Relaxed point defects in Cu2GaAlSe4 (I-4)

Each is one defect in a periodic cell, named by the atoms that it adds and removes. Nearby atoms may have rearranged, and its site needn't be the most stable one. Unless it was free, the lattice is the bulk crystal's, which may come from another functional.

Se in place of one Cu atom (Al6Cu11Ga6Se25, charge +3), loosely relaxed in r2SCAN:
48
Lattice="2.8012 -8.4036 -5.5336 2.8012 8.4036 -5.5336 8.4036 -2.8012 5.5336" pbc="T T T"
Se 5.583 0.085 -10.96
Cu 5.576 -2.859 -8.276
Se 7.024 -4.199 -6.922
Se 4.206 -1.417 -6.938
Se 9.797 -1.432 -6.939
Se 6.984 1.396 -6.921
Se 4.183 4.194 -6.909
Cu 2.818 -2.791 -5.546
Cu 8.399 -2.793 -5.532
Ga 5.594 -0.024 -5.516
Ga 5.665 -5.542 -5.446
Se 7.01 -1.419 -4.15
Se 4.194 1.415 -4.161
Se 7.03 4.155 -4.157
Se 7.015 -7.031 -4.127
Se 4.187 -4.178 -4.137
Se 9.784 -4.183 -4.149
Se 9.767 1.413 -4.137
Se 12.457 -1.232 -4.009
Se 4.314 6.819 -4.021
Cu 8.405 -5.601 -2.773
Al 5.626 -2.803 -2.77
Cu 2.84 -0.02 -2.815
Cu 8.374 -0.01 -2.79
Al 5.596 2.783 -2.769
Al 5.628 -8.366 -2.715
Cu 2.812 -5.567 -2.74
Al 11.131 -2.861 -2.684
Se 1.535 1.487 -1.521
Se 9.714 4.125 -1.512
Se 9.831 -6.976 -1.399
Se 7.014 -4.203 -1.405
Se 4.238 -1.377 -1.412
Se 9.786 -1.376 -1.395
Se 6.993 1.375 -1.41
Ga 8.316 -8.308 -0.104
Cu 5.625 -5.611 -0.065
Ga 2.907 -2.86 -0.086
Ga 8.403 -2.798 -0.01
Cu 5.611 0.002 0.003
Cu 11.2 -0.025 -0.015
Ga 8.334 2.743 0.052
Se 9.828 -4.204 1.368
Se 6.989 -1.408 1.386
Se 9.819 1.374 1.373
Al 8.477 -5.644 2.688
Cu 5.573 -2.816 2.719
Al 8.345 0.035 2.707

Se in place of one Cu atom (Al6Cu11Ga6Se25, charge +1), loosely relaxed in r2SCAN:
48
Lattice="2.8012 -8.4036 -5.5336 2.8012 8.4036 -5.5336 8.4036 -2.8012 5.5336" pbc="T T T"
Cu 5.535 -2.889 -8.293
Se 7.073 -4.158 -6.954
Se 4.178 -1.413 -6.961
Se 9.814 -1.397 -6.959
Se 6.984 1.398 -6.948
Se 4.116 4.205 -6.91
Ga 5.598 -0.024 -5.56
Ga 5.713 -5.512 -5.495
Cu 8.449 -2.767 -5.539
Se 3.3 -7.906 -5.088
Se 7.034 -7.028 -4.153
Se 4.206 -4.18 -4.16
Se 9.789 -4.222 -4.179
Se 7 -1.426 -4.172
Se 4.188 1.396 -4.19
Se 9.731 1.405 -4.164
Se 7.01 4.152 -4.16
Se 12.425 -1.183 -3.951
Se 4.322 6.821 -4.029
Cu 2.852 -0.087 -2.864
Al 5.615 -8.368 -2.763
Cu 8.417 -5.62 -2.773
Al 11.128 -2.853 -2.758
Al 5.62 -2.808 -2.787
Cu 8.361 -0.012 -2.788
Al 5.593 2.767 -2.796
Al 11.122 2.79 -2.78
Cu 8.392 5.524 -2.756
Cu 2.836 -5.471 -2.678
Se 1.612 1.525 -1.55
Se 9.826 -7.009 -1.39
Se 6.99 -4.223 -1.422
Se 4.212 -1.426 -1.409
Se 9.756 -1.425 -1.407
Se 6.937 1.344 -1.415
Se 9.748 4.126 -1.408
Ga 8.319 -8.346 -0.059
Ga 2.849 -2.908 -0.091
Ga 8.361 2.754 -0.068
Cu 5.591 -5.605 -0.044
Cu 11.205 -5.594 -0.008
Ga 8.379 -2.834 -0.004
Cu 5.594 -0.049 0.002
Cu 11.15 -0.041 -0.02
Se 9.77 -4.253 1.388
Se 6.959 -1.449 1.396
Se 9.761 1.35 1.365
Al 8.323 -0.001 2.706

Se in place of one Ga atom (Al6Cu12Ga5Se25, charge +1), relaxed in r2SCAN:
48
Lattice="2.8012 -8.4036 -5.5336 2.8012 8.4036 -5.5336 8.4036 -2.8012 5.5336" pbc="T T T"
Cu 5.596 -2.81 -8.325
Se 7.115 1.553 -7.062
Se 4.096 -1.531 -7.013
Se 6.997 -4.183 -6.922
Se 9.786 -1.405 -6.935
Se 4.189 4.204 -6.921
Ga 5.608 -5.609 -5.537
Cu 8.407 -2.807 -5.529
Se 5.592 0.015 -5.506
Ga 11.191 -0.016 -5.529
Cu 2.793 2.824 -5.514
Ga 5.6 5.604 -5.528
Se 7.038 -7.017 -4.181
Se 4.211 -4.173 -4.168
Se 9.798 -4.216 -4.164
Se 12.608 -1.417 -4.141
Se 9.804 1.404 -4.134
Se 7.006 4.188 -4.145
Se 4.201 7.018 -4.14
Se 7.136 -1.525 -3.999
Se 4.067 1.497 -4.025
Al 5.643 -8.399 -2.809
Cu 2.789 -5.558 -2.815
Cu 8.41 -5.619 -2.794
Al 11.18 -2.806 -2.809
Al 11.197 2.798 -2.758
Al 5.592 -2.848 -2.715
Cu 2.746 0.002 -2.73
Cu 8.476 -0.039 -2.731
Al 5.623 2.835 -2.732
Se 9.786 -7.022 -1.401
Se 7.031 -4.227 -1.387
Se 4.205 -1.405 -1.399
Se 9.851 -1.429 -1.359
Se 1.364 1.41 -1.376
Se 7.01 1.391 -1.417
Se 9.814 4.212 -1.402
Cu 5.628 -5.601 -0.007
Cu 11.156 -5.625 -0.016
Ga 8.402 -2.809 0.023
Cu 5.624 -0.008 -0.04
Ga 8.41 2.803 -0.031
Cu 11.198 5.593 0.005
Se 9.805 -4.225 1.406
Se 6.992 -1.391 1.385
Se 9.787 1.395 1.391
Cu 5.597 -2.804 2.757
Al 8.388 -0.006 2.763

Se in place of one Al atom (Al5Cu12Ga6Se25, charge +1), relaxed in r2SCAN:
48
Lattice="2.8012 -8.4036 -5.5336 2.8012 8.4036 -5.5336 8.4036 -2.8012 5.5336" pbc="T T T"
Cu 5.571 -2.787 -8.297
Cu 5.586 2.789 -8.295
Se 4.165 -1.414 -6.93
Se 9.798 -1.399 -6.928
Se 7.011 1.4 -6.933
Se 4.19 4.196 -6.923
Se 6.895 -4.037 -6.798
Ga 5.613 -0.029 -5.574
Ga 5.559 -5.607 -5.487
Cu 8.389 -2.75 -5.494
Se 7.148 4.302 -4.271
Se 9.802 -4.198 -4.162
Se 4.082 1.308 -4.245
Se 9.805 1.406 -4.161
Se 7.006 -7.013 -4.141
Se 4.163 -4.186 -4.122
Se 6.987 -1.391 -4.11
Se 12.615 -1.415 -4.147
Se 4.196 7.015 -4.137
Al 5.605 -8.405 -2.768
Cu 8.428 -5.615 -2.794
Al 5.585 -2.81 -2.765
Al 11.213 -2.811 -2.794
Cu 2.778 -0.024 -2.798
Cu 8.452 -0.014 -2.771
Al 11.193 2.786 -2.761
Se 5.618 2.814 -2.709
Se 9.818 -7.001 -1.403
Se 7.018 -4.208 -1.435
Se 4.212 -1.38 -1.411
Se 9.823 -1.423 -1.406
Se 1.402 1.396 -1.392
Se 9.809 4.2 -1.398
Se 7.111 1.222 -1.273
Ga 8.421 -8.407 -0.009
Cu 5.633 -5.594 -0.048
Cu 11.188 -5.608 0
Ga 2.783 -2.767 -0.029
Ga 8.402 -2.819 -0.01
Cu 5.598 -0.032 0.032
Cu 11.19 -0.022 -0.021
Ga 8.446 2.8 0.028
Se 9.788 -4.235 1.389
Se 7.027 -1.397 1.399
Se 9.835 1.372 1.406
Cu 5.611 -2.781 2.751
Al 8.418 0 2.782
Cu 8.404 -2.804 5.526

Cu in place of one Se atom (Al6Cu13Ga6Se23, charge +1), relaxed in r2SCAN:
48
Lattice="2.8012 -8.4036 -5.5336 2.8012 8.4036 -5.5336 8.4036 -2.8012 5.5336" pbc="T T T"
Cu 5.618 -2.795 -8.294
Se 7.042 -4.202 -6.928
Se 4.197 -1.393 -6.923
Se 9.8 -1.383 -6.933
Se 7.017 1.429 -6.935
Se 4.205 4.219 -6.931
Ga 5.584 0.053 -5.551
Ga 5.594 -5.578 -5.547
Cu 8.404 -2.771 -5.525
Cu 13.99 -2.796 -5.539
Cu 2.811 2.854 -5.506
Ga 5.598 5.589 -5.494
Se 9.796 -4.206 -4.181
Se 7.01 -6.968 -4.13
Se 4.2 -4.174 -4.147
Se 6.976 -1.373 -4.127
Se 12.608 -1.395 -4.143
Se 4.222 1.458 -4.115
Se 9.799 1.459 -4.144
Se 7.031 4.187 -4.107
Se 4.201 7.029 -4.142
Cu 8.582 -0.165 -2.918
Al 5.604 -8.388 -2.764
Cu 2.801 -5.59 -2.779
Cu 8.422 -5.56 -2.761
Al 5.6 -2.801 -2.762
Al 11.217 -2.829 -2.817
Cu 2.799 0.044 -2.806
Al 5.694 2.752 -2.685
Se 9.804 -6.975 -1.388
Se 6.998 -4.181 -1.395
Se 4.184 -1.383 -1.422
Se 9.857 -1.392 -1.368
Cu 6.995 1.078 -1.411
Se 1.384 1.405 -1.393
Se 9.777 4.197 -1.385
Ga 8.273 2.685 -0.143
Ga 8.404 -8.391 -0.004
Cu 5.594 -5.567 -0.015
Cu 11.203 -5.587 -0.004
Ga 8.417 -2.804 -0.009
Cu 5.445 -0.153 0.147
Se 9.81 -4.196 1.399
Se 7.045 -1.35 1.374
Se 9.794 1.421 1.383
Cu 5.635 -2.77 2.746
Al 8.403 -5.567 2.79
Al 8.425 0.049 2.787

Cu in place of one Se atom (Al6Cu13Ga6Se23, charge -1), loosely relaxed in r2SCAN:
48
Lattice="2.8012 -8.4036 -5.5336 2.8012 8.4036 -5.5336 8.4036 -2.8012 5.5336" pbc="T T T"
Cu 5.603 0.042 -10.971
Cu 5.678 -2.958 -8.282
Al 8.388 -0.033 -8.272
Se 7.185 -4.343 -6.973
Se 4.211 -1.436 -7.011
Se 4.229 4.27 -6.983
Se 9.808 -1.429 -6.935
Se 7.003 1.393 -6.934
Cu 2.856 -2.821 -5.574
Ga 5.52 -0.001 -5.583
Ga 5.696 -5.598 -5.543
Cu 8.39 -2.79 -5.503
Ga 11.194 -0.007 -5.521
Se 4.156 1.484 -4.262
Se 6.971 4.277 -4.292
Se 9.81 -4.217 -4.197
Se 6.999 -7.017 -4.057
Se 4.286 -4.161 -4.149
Se 12.585 -1.4 -4.099
Se 7.004 -1.288 -4.124
Se 9.795 1.425 -4.112
Se 4.184 6.99 -4.117
Cu 7.56 0.719 -2.886
Al 5.846 2.597 -2.916
Cu 2.833 -5.566 -2.795
Cu 8.486 -5.58 -2.758
Al 11.125 -2.836 -2.794
Cu 2.879 0.046 -2.809
Al 5.657 -2.744 -2.748
Cu 8.401 5.391 -2.721
Cu 8.1 2.809 -1.999
Se 9.734 -1.339 -1.491
Se 9.853 -7.053 -1.38
Se 7.025 -4.178 -1.392
Se 4.356 -1.24 -1.373
Se 1.461 1.338 -1.316
Se 9.882 4.124 -1.323
Ga 2.816 -2.664 -0.091
Cu 11.114 0.07 -0.106
Cu 5.623 -5.595 -0.015
Ga 8.481 -2.774 -0.029
Cu 5.789 0.056 0.224
Ga 7.496 1.818 0.188
Se 9.896 -4.198 1.348
Se 9.755 1.338 1.432
Se 7.069 -1.514 1.501
Al 8.429 -5.526 2.718
Al 8.501 -0.08 2.827

Cu in place of one Se atom (Al6Cu13Ga6Se23, charge -3), relaxed in r2SCAN:
48
Lattice="2.8012 -8.4036 -5.5336 2.8012 8.4036 -5.5336 8.4036 -2.8012 5.5336" pbc="T T T"
Cu 5.748 -2.747 -8.243
Cu 5.582 2.738 -8.25
Se 4.179 4.261 -6.975
Se 7.109 -4.195 -6.913
Se 4.229 -1.439 -6.919
Se 9.941 -1.215 -6.883
Se 7.064 1.398 -6.904
Ga 5.634 -5.53 -5.559
Cu 8.582 -2.707 -5.615
Ga 5.581 0.021 -5.566
Cu 2.876 -8.286 -5.514
Cu 8.267 2.915 -5.461
Ga 5.587 5.604 -5.465
Se 4.079 1.376 -4.284
Se 7.054 -6.979 -4.225
Se 9.851 -4.149 -4.158
Se 6.883 -1.579 -4.249
Se 4.153 -4.231 -4.115
Se 12.63 -1.429 -4.101
Se 4.238 7.114 -4.13
Se 6.847 4.19 -3.999
Se 9.098 1.627 -3.571
Cu 8.561 -0.588 -3.037
Cu 8.464 -5.588 -2.829
Al 11.283 -2.852 -2.813
Cu 2.829 -0.094 -2.812
Al 5.718 -8.402 -2.747
Al 5.556 -2.872 -2.722
Al 11.001 2.821 -2.686
Al 5.5 2.415 -2.59
Cu 7.461 1.424 -1.865
Se 10.006 -6.964 -1.595
Se 6.982 -4.276 -1.366
Se 9.871 -1.505 -1.367
Se 4.265 -1.396 -1.355
Se 1.481 1.419 -1.436
Se 9.857 4.382 -1.31
Cu 5.543 0.708 -0.699
Cu 11.178 0.072 -0.086
Ga 8.337 2.614 -0.097
Cu 11.199 -5.615 -0.012
Ga 8.377 -2.83 0.034
Ga 8.485 -7.819 0.346
Se 7.041 -1.274 1.268
Se 9.719 -4.308 1.409
Se 10.005 1.448 1.433
Cu 5.64 -2.711 2.714
Al 8.552 0.032 2.652

Cu in place of one Se atom (Al6Cu13Ga6Se23, charge -2, atomic moments summing to 0.6 μB), loosely relaxed in r2SCAN:
48
Lattice="2.8012 -8.4036 -5.5336 2.8012 8.4036 -5.5336 8.4036 -2.8012 5.5336" pbc="T T T"
Cu 5.665 -2.93 -8.309
Al 8.425 -0.034 -8.28
Se 4.239 -1.429 -6.995
Se 4.212 4.22 -6.997
Se 7.152 -4.267 -6.934
Se 9.826 -1.439 -6.922
Se 7.047 1.389 -6.918
Cu 2.882 -2.828 -5.569
Cu 2.819 -8.356 -5.476
Ga 5.716 -5.603 -5.532
Ga 5.555 0.012 -5.542
Cu 8.425 2.82 -5.453
Cu 8.377 -2.747 -5.435
Se 4.143 1.514 -4.301
Se 6.917 4.277 -4.255
Se 9.817 -4.272 -4.226
Se 7.058 -7.052 -4.096
Se 4.291 -4.18 -4.13
Se 12.587 -1.424 -4.111
Se 9.833 1.424 -4.089
Se 4.194 7.008 -4.121
Se 7.023 -1.223 -4.021
Cu 2.844 -5.611 -2.785
Al 11.128 -2.884 -2.815
Cu 2.898 0.071 -2.832
Al 5.774 2.621 -2.832
Cu 8.462 -5.57 -2.74
Al 5.665 -2.734 -2.748
Cu 8.441 5.382 -2.749
Cu 8.201 2.743 -2.287
Cu 6.965 0.653 -2.158
Se 9.729 -1.399 -1.524
Se 9.872 -7.047 -1.39
Se 7.002 -4.192 -1.371
Se 4.343 -1.236 -1.386
Se 9.934 4.122 -1.361
Se 1.474 1.361 -1.337
Ga 2.796 -2.678 -0.129
Cu 11.071 0.037 -0.147
Ga 7.634 1.852 -0.064
Ga 8.409 -8.392 0.01
Ga 8.472 -2.78 -0.025
Cu 5.883 0.14 0.014
Se 9.922 -4.189 1.335
Se 9.768 1.339 1.401
Se 7.052 -1.492 1.476
Al 8.475 -5.531 2.702
Al 8.5 -0.071 2.789

Cu in place of one Ga atom (Al6Cu13Ga5Se24, charge -2), relaxed in r2SCAN:
48
Lattice="2.8012 -8.4036 -5.5336 2.8012 8.4036 -5.5336 8.4036 -2.8012 5.5336" pbc="T T T"
Cu 5.553 -2.793 -8.313
Se 7.007 -4.175 -6.929
Se 4.211 -1.391 -6.925
Se 9.774 -1.4 -6.946
Se 7.001 1.383 -6.92
Se 4.201 4.2 -6.926
Cu 8.391 2.766 -5.561
Ga 5.604 -5.568 -5.534
Cu 8.367 -2.766 -5.498
Cu 13.996 -2.803 -5.518
Cu 5.604 -0.004 -5.55
Ga 11.183 -0.034 -5.527
Cu 2.845 2.782 -5.493
Se 7.014 -7.021 -4.172
Se 9.79 -4.183 -4.156
Se 4.209 -4.165 -4.143
Se 6.988 -1.385 -4.14
Se 12.593 -1.418 -4.119
Se 4.223 1.386 -4.149
Se 9.803 1.401 -4.128
Se 6.997 4.164 -4.132
Se 4.213 7.011 -4.136
Cu 2.849 -5.617 -2.769
Cu 8.396 -5.603 -2.779
Al 5.68 -2.772 -2.804
Cu 8.414 -0.061 -2.767
Cu 2.816 0.042 -2.774
Al 5.522 2.768 -2.796
Al 11.211 2.79 -2.762
Cu 8.388 5.593 -2.774
Al 5.567 -8.334 -2.741
Al 11.236 -2.875 -2.724
Se 9.792 -7.017 -1.385
Se 7.001 -4.212 -1.373
Se 4.218 -1.417 -1.412
Se 9.851 -1.411 -1.379
Se 1.376 1.414 -1.38
Se 6.997 1.406 -1.427
Se 9.807 4.188 -1.387
Cu 11.219 -5.577 -0.046
Ga 2.821 -2.799 0.006
Ga 8.434 -2.81 -0.013
Cu 5.618 -0.005 -0.037
Ga 8.367 2.787 0.007
Se 9.816 -4.219 1.413
Se 7.006 -1.401 1.386
Se 9.784 1.37 1.377
Al 8.393 0.001 2.771

Cu in place of one Ga atom (Al6Cu13Ga5Se24, charge -1, atomic moments summing to 0.9 μB), relaxed in r2SCAN:
48
Lattice="2.8012 -8.4036 -5.5336 2.8012 8.4036 -5.5336 8.4036 -2.8012 5.5336" pbc="T T T"
Cu 5.595 -0.004 -11.051
Cu 5.552 -2.784 -8.3
Se 9.774 -1.397 -6.95
Se 7.005 -4.176 -6.933
Se 4.192 -1.389 -6.924
Se 7.01 1.384 -6.918
Se 4.202 4.19 -6.922
Cu 5.6 -0.002 -5.554
Cu 8.401 2.769 -5.563
Ga 5.605 -5.578 -5.535
Cu 8.366 -2.751 -5.499
Ga 11.19 -0.03 -5.536
Cu 2.842 2.771 -5.489
Se 7.018 -7.017 -4.168
Se 9.779 -4.188 -4.163
Se 4.203 -4.173 -4.146
Se 6.98 -1.37 -4.132
Se 12.603 -1.412 -4.125
Se 4.222 1.368 -4.137
Se 9.805 1.402 -4.136
Se 7.003 4.164 -4.134
Se 4.205 7.008 -4.136
Al 5.569 -8.34 -2.759
Cu 2.851 -5.616 -2.763
Cu 8.403 -5.607 -2.773
Al 11.232 -2.862 -2.753
Al 5.646 -2.776 -2.792
Cu 8.417 -0.054 -2.768
Cu 2.81 0.044 -2.757
Al 5.548 2.773 -2.789
Al 11.213 2.79 -2.767
Cu 8.39 5.592 -2.772
Se 9.801 -7.015 -1.389
Se 7.001 -4.208 -1.388
Se 4.208 -1.411 -1.4
Se 9.847 -1.412 -1.387
Se 1.375 1.409 -1.378
Se 7 1.395 -1.415
Se 9.814 4.193 -1.391
Cu 11.217 -5.58 -0.037
Ga 2.814 -2.804 0.011
Ga 8.425 -2.813 -0.011
Cu 5.614 -0.008 -0.025
Ga 8.381 2.791 -0.007
Se 9.82 -4.217 1.41
Se 7.004 -1.404 1.386
Se 9.798 1.375 1.385
Al 8.393 -0.005 2.767

Cu in place of one Al atom (Al5Cu13Ga6Se24, charge -2), relaxed in r2SCAN:
48
Lattice="2.8012 -8.4036 -5.5336 2.8012 8.4036 -5.5336 8.4036 -2.8012 5.5336" pbc="T T T"
Cu 5.648 -2.831 -8.255
Al 8.389 -0.002 -8.3
Cu 5.59 2.793 -8.276
Se 7.039 -4.218 -6.926
Se 4.192 -1.417 -6.945
Se 9.792 -1.407 -6.929
Se 7.009 1.383 -6.913
Se 4.188 4.219 -6.916
Ga 5.644 -5.524 -5.559
Cu 2.801 -2.803 -5.534
Cu 8.348 -2.798 -5.543
Ga 5.515 0.04 -5.49
Ga 11.199 -0.005 -5.538
Cu 2.802 2.767 -5.536
Cu 2.803 8.388 -5.537
Se 9.817 -4.195 -4.177
Se 9.797 1.41 -4.151
Se 6.99 -7.023 -4.138
Se 4.186 -4.186 -4.111
Se 6.987 -1.385 -4.136
Se 12.6 -1.423 -4.131
Se 4.19 1.435 -4.14
Se 7.011 4.167 -4.142
Se 4.214 6.997 -4.144
Cu 8.423 -5.608 -2.805
Al 5.594 -2.767 -2.767
Al 11.196 -2.838 -2.771
Cu 2.807 0.02 -2.827
Cu 5.612 2.79 -2.775
Al 11.188 2.795 -2.752
Cu 8.373 5.581 -2.809
Cu 8.391 0.022 -2.731
Se 9.823 -7.016 -1.406
Se 7.009 -4.192 -1.43
Se 4.211 -1.367 -1.401
Se 9.814 -1.417 -1.419
Se 1.406 1.402 -1.372
Se 6.983 1.393 -1.403
Se 9.796 4.191 -1.389
Cu 5.6 -5.557 -0.016
Ga 2.89 -2.833 0.033
Ga 8.403 -2.8 -0.009
Cu 5.648 0.014 -0.001
Ga 8.375 2.705 -0.037
Se 9.785 -4.228 1.395
Se 7.023 -1.4 1.412
Se 9.836 1.387 1.414
Al 8.446 -0.015 2.766

Cu in place of one Al atom (Al5Cu13Ga6Se24, charge -1, atomic moments summing to 0.9 μB), relaxed in r2SCAN:
48
Lattice="2.8012 -8.4036 -5.5336 2.8012 8.4036 -5.5336 8.4036 -2.8012 5.5336" pbc="T T T"
Cu 5.658 -2.834 -8.254
Al 8.388 -0.006 -8.3
Cu 5.596 2.798 -8.279
Se 7.052 -4.219 -6.91
Se 4.192 -1.426 -6.946
Se 9.79 -1.413 -6.93
Se 7.011 1.39 -6.915
Se 4.186 4.212 -6.923
Ga 5.637 -5.549 -5.55
Cu 8.358 -2.797 -5.528
Ga 5.527 0.037 -5.512
Ga 11.198 -0.01 -5.541
Cu 2.803 2.77 -5.533
Cu 2.805 8.387 -5.532
Se 9.811 -4.199 -4.163
Se 9.792 1.412 -4.152
Se 4.216 6.988 -4.151
Se 6.996 -7.027 -4.134
Se 4.189 -4.19 -4.125
Se 6.987 -1.383 -4.138
Se 12.609 -1.416 -4.134
Se 4.184 1.418 -4.143
Se 7.016 4.175 -4.142
Cu 8.419 -5.611 -2.792
Al 5.591 -2.777 -2.772
Al 11.204 -2.827 -2.782
Cu 2.813 0.015 -2.81
Cu 5.6 2.797 -2.791
Al 11.191 2.799 -2.762
Cu 8.379 5.583 -2.804
Cu 8.375 0.033 -2.73
Se 9.819 -7.014 -1.4
Se 7.007 -4.194 -1.429
Se 4.215 -1.37 -1.4
Se 9.811 -1.404 -1.417
Se 1.404 1.396 -1.376
Se 6.96 1.406 -1.393
Se 9.8 4.196 -1.39
Cu 5.602 -5.556 -0.016
Cu 11.2 -5.603 0.004
Ga 2.882 -2.839 0.014
Ga 8.402 -2.803 -0.013
Cu 5.652 0.012 0.007
Ga 8.382 2.732 -0.031
Se 9.793 -4.219 1.394
Se 7.018 -1.401 1.406
Se 9.833 1.385 1.412
Al 8.434 -0.014 2.771

Ga in place of one Se atom (Al6Cu12Ga7Se23, charge +1), relaxed in r2SCAN:
48
Lattice="2.8012 -8.4036 -5.5336 2.8012 8.4036 -5.5336 8.4036 -2.8012 5.5336" pbc="T T T"
Cu 5.76 -2.725 -8.214
Se 4.206 -1.38 -6.957
Se 7.045 1.458 -6.956
Se 4.199 4.251 -6.958
Se 7.126 -4.223 -6.916
Se 9.823 -1.359 -6.946
Ga 5.631 -5.572 -5.569
Cu 2.822 -2.765 -5.556
Ga 5.591 0.058 -5.62
Cu 8.454 -2.756 -5.524
Se 4.088 1.408 -4.302
Se 7.082 -6.956 -4.166
Se 4.219 -4.173 -4.179
Se 9.849 -4.16 -4.16
Se 6.96 -1.393 -4.199
Se 4.239 7.073 -4.151
Se 12.631 -1.357 -4.146
Se 9.769 1.466 -4.128
Se 6.99 4.208 -4.117
Cu 8.491 -0.15 -2.926
Al 5.506 2.702 -2.913
Al 5.649 -8.35 -2.782
Cu 2.817 -5.552 -2.782
Cu 8.457 -5.521 -2.77
Al 5.609 -2.806 -2.791
Al 11.23 -2.775 -2.815
Cu 2.795 0.038 -2.809
Se 4.199 -1.38 -1.459
Se 9.816 -6.962 -1.392
Se 6.999 -4.177 -1.405
Se 9.816 -1.356 -1.4
Ga 7 1.269 -1.418
Se 1.415 1.405 -1.389
Se 9.79 4.234 -1.372
Cu 11.201 -11.179 -0.007
Ga 8.412 -8.368 0
Cu 5.585 -5.53 0.004
Ga 2.797 -2.782 0.001
Ga 8.426 -2.802 -0.027
Cu 11.145 0.125 -0.045
Ga 8.432 2.647 0.034
Cu 5.495 -0.164 0.097
Se 9.805 -4.2 1.374
Se 7.083 -1.329 1.376
Se 9.947 1.454 1.533
Cu 5.654 -2.752 2.726
Al 8.383 -5.529 2.788
Al 8.479 0.075 2.804

Ga in place of one Se atom (Al6Cu12Ga7Se23, charge +3), relaxed in r2SCAN:
48
Lattice="2.8012 -8.4036 -5.5336 2.8012 8.4036 -5.5336 8.4036 -2.8012 5.5336" pbc="T T T"
Cu 5.695 -2.734 -8.253
Se 9.813 -1.361 -6.954
Se 7.04 1.462 -6.961
Se 7.06 -4.174 -6.895
Se 4.203 -1.381 -6.925
Se 4.216 4.233 -6.949
Ga 5.591 -5.588 -5.551
Ga 5.628 0.062 -5.609
Cu 2.811 2.878 -5.554
Cu 2.813 -2.774 -5.547
Cu 8.456 -2.737 -5.534
Se 7.056 -6.963 -4.172
Se 4.205 -4.17 -4.173
Se 9.8 -4.181 -4.154
Se 6.99 -1.375 -4.156
Se 12.616 -1.365 -4.154
Se 4.175 1.424 -4.195
Se 4.209 7.06 -4.165
Se 9.769 1.46 -4.135
Se 7.04 4.233 -4.149
Cu 8.559 -0.171 -2.903
Al 5.502 2.906 -2.907
Al 5.627 -8.357 -2.786
Cu 2.814 -5.569 -2.797
Cu 8.425 -5.553 -2.765
Al 5.614 -2.815 -2.79
Al 11.248 -2.793 -2.811
Cu 2.794 0.045 -2.826
Se 4.198 -1.358 -1.471
Se 9.8 -6.947 -1.382
Se 7.007 -4.182 -1.409
Se 9.86 -1.379 -1.365
Ga 6.991 1.034 -1.44
Se 1.4 1.407 -1.42
Se 9.804 4.251 -1.414
Cu 11.201 -11.153 -0.013
Ga 8.399 -8.372 -0.013
Cu 5.607 -5.548 -0.024
Ga 2.795 -2.765 -0.008
Ga 8.427 -2.819 -0.026
Cu 5.485 -0.167 0.107
Ga 8.513 2.841 0.073
Se 9.817 -4.198 1.383
Se 7.072 -1.34 1.363
Se 9.896 1.413 1.461
Cu 5.644 -2.732 2.729
Al 8.414 -5.571 2.762
Al 8.416 0.071 2.815

Ga in place of one Se atom (Al6Cu12Ga7Se23, charge -1), relaxed in r2SCAN:
48
Lattice="2.8012 -8.4036 -5.5336 2.8012 8.4036 -5.5336 8.4036 -2.8012 5.5336" pbc="T T T"
Cu 5.679 -2.765 -8.264
Se 7.114 -4.19 -6.971
Se 4.207 -1.376 -6.951
Se 7.046 1.449 -6.954
Se 4.173 4.238 -6.965
Se 9.812 -1.346 -6.914
Ga 5.723 -5.569 -5.582
Ga 5.547 0.092 -5.583
Cu 2.846 -8.313 -5.509
Cu 2.839 -2.794 -5.546
Cu 8.416 -2.769 -5.536
Se 4.147 1.517 -4.265
Se 7.124 -7.035 -4.204
Se 4.259 -4.197 -4.177
Se 9.822 -4.142 -4.152
Se 6.931 -1.404 -4.224
Se 7.008 4.318 -4.21
Se 12.599 -1.355 -4.123
Se 9.733 1.461 -4.086
Se 4.226 7.081 -4.129
Cu 8.486 -0.252 -2.904
Cu 2.816 0.086 -2.857
Al 5.745 2.76 -2.867
Al 5.663 -8.35 -2.792
Cu 8.432 -5.557 -2.795
Cu 2.821 -5.55 -2.782
Al 5.589 -2.773 -2.77
Al 11.198 -2.796 -2.789
Cu 8.404 5.566 -2.693
Se 4.174 -1.356 -1.451
Ga 6.912 1.14 -1.47
Se 9.816 -6.973 -1.388
Se 7.009 -4.163 -1.416
Se 9.846 -1.386 -1.366
Se 1.453 1.441 -1.381
Se 9.869 4.255 -1.318
Ga 8.274 2.677 -0.156
Ga 2.77 -2.735 -0.053
Ga 8.393 -8.339 0.028
Cu 5.596 -5.528 0.001
Ga 8.413 -2.781 0.011
Cu 5.702 -0.197 0.021
Cu 11.12 0.152 -0.008
Se 9.825 -4.215 1.374
Se 7.064 -1.449 1.51
Se 9.825 1.48 1.477
Al 8.376 -5.518 2.798
Al 8.472 0.048 2.781

Ga in place of one Se atom (Al6Cu12Ga7Se23, charge -3), relaxed in r2SCAN:
48
Lattice="2.8012 -8.4036 -5.5336 2.8012 8.4036 -5.5336 8.4036 -2.8012 5.5336" pbc="T T T"
Cu 5.636 -2.761 -8.322
Cu 5.585 2.803 -8.289
Se 7.023 -4.156 -6.96
Se 4.136 4.212 -6.959
Se 4.22 -1.407 -6.916
Se 9.819 -1.352 -6.942
Se 7.001 1.41 -6.897
Ga 5.69 -5.562 -5.552
Cu 8.464 -2.811 -5.579
Cu 2.812 -8.337 -5.543
Cu 2.841 -2.805 -5.51
Ga 5.545 0.04 -5.486
Cu 8.37 2.833 -5.472
Se 6.989 -1.472 -4.218
Se 4.137 1.482 -4.196
Se 7.041 -7.005 -4.119
Se 4.229 -4.206 -4.111
Se 9.837 -4.15 -4.144
Se 12.593 -1.395 -4.124
Se 9.697 1.381 -4.058
Se 6.941 4.233 -4.139
Se 4.212 7.085 -4.148
Cu 8.449 -5.551 -2.783
Al 5.61 -2.765 -2.751
Al 11.215 -2.837 -2.77
Cu 8.431 -0.173 -2.778
Cu 2.812 0.016 -2.826
Cu 8.406 5.569 -2.763
Al 5.612 -8.367 -2.748
Al 5.7 2.698 -2.658
Al 11.104 2.832 -2.727
Se 9.918 -6.962 -1.456
Ga 6.936 1.037 -1.518
Se 6.983 -4.195 -1.371
Se 9.862 -1.459 -1.378
Se 4.206 -1.365 -1.394
Se 1.449 1.434 -1.383
Se 9.835 4.252 -1.34
Ga 8.161 2.6 -0.255
Ga 8.421 -8.27 0.008
Ga 2.783 -2.788 -0.037
Ga 8.414 -2.791 0.014
Cu 11.124 0.062 -0.003
Cu 5.626 -0.054 0.063
Se 9.785 -4.257 1.402
Se 9.832 1.471 1.397
Se 7.055 -1.413 1.465
Al 8.519 0.047 2.725
